Relaxed surfaces of WGeFe (F-43m)

Miller indices refer to the conventional cell with roughly a = 5.6 Å. A slab's termination, or an adsorbate's site, needn't be the most stable one. Unless it was free, the lattice is the bulk crystal's, which may come from another functional.

A (110) slab (4 Fe, 4 Ge and 4 W atoms), relaxed in r2SCAN+rVV10:
12
Lattice="3.9424 0 0 0 5.5754 0 0 0 20.6536" pbc="T T F"
Ge 0 2.825 7.292
Fe 1.971 1.334 7.429
W 0 5.522 7.447
W 1.971 2.8 9.273
Fe 0 4.222 9.332
Ge 1.971 0.023 9.381
Fe 1.971 1.435 11.322
Ge 0 2.81 11.273
W 0 0.012 11.38
W 1.971 2.735 13.207
Fe 0 4.121 13.225
Ge 1.971 0.037 13.361

A (110) slab with CO added as an adsorbate (1 C, 8 Fe, 8 Ge, 1 O and 8 W atoms), relaxed in r2SCAN+rVV10 with the first 12 atoms held:
26
Lattice="3.9424 5.5754 0 -3.9424 5.5754 0 0 0 20.6536" pbc="T T F"
Ge 0 2.825 6.042
Ge 0 8.4 6.042
W 0 5.522 6.197
Fe -1.971 6.909 6.179
Fe 1.971 6.909 6.179
W 0 11.098 6.197
W -1.971 2.8 8.023
W 1.971 2.8 8.023
Fe 0 4.222 8.082
Ge -1.971 5.598 8.131
Ge 1.971 5.598 8.131
Fe 0 9.798 8.082
Ge 0 2.809 10.031
Ge 0 8.383 10.029
W 0 0.008 10.129
W 0 5.592 10.118
Fe -1.965 7.009 10.073
Fe 1.966 7.009 10.073
W -1.947 8.295 11.958
W 1.947 8.295 11.958
Fe 0 9.708 11.974
Fe 0 4.054 12.064
Ge -1.945 5.625 12.131
Ge 1.946 5.626 12.131
C 0.001 3.54 13.746
O 0.001 3.238 14.867

A (110) slab with CO added as an adsorbate (1 C, 8 Fe, 8 Ge, 1 O and 8 W atoms), relaxed in r2SCAN+rVV10 with the first 12 atoms held:
26
Lattice="3.9424 5.5754 0 -3.9424 5.5754 0 0 0 20.6536" pbc="T T F"
Ge 0 2.825 6.042
Ge 0 8.4 6.042
W 0 5.522 6.197
Fe -1.971 6.909 6.179
Fe 1.971 6.909 6.179
W 0 11.098 6.197
W -1.971 2.8 8.023
W 1.971 2.8 8.023
Fe 0 4.222 8.082
Ge -1.971 5.598 8.131
Ge 1.971 5.598 8.131
Fe 0 9.798 8.082
Ge 0.002 2.787 9.978
W 0.027 5.625 10.075
W 3.92 5.578 10.124
Fe -1.984 6.983 10.107
Fe 1.979 7.002 10.086
Ge -0.01 8.377 10.057
Fe 0.003 4.128 11.914
Ge -1.951 5.408 11.906
W 1.955 2.804 12.035
Fe -0.02 9.677 12.014
Ge 1.982 5.558 12.117
W 2.006 8.273 12.063
C -0.119 2.61 13.113
O 0.84 1.972 13.624
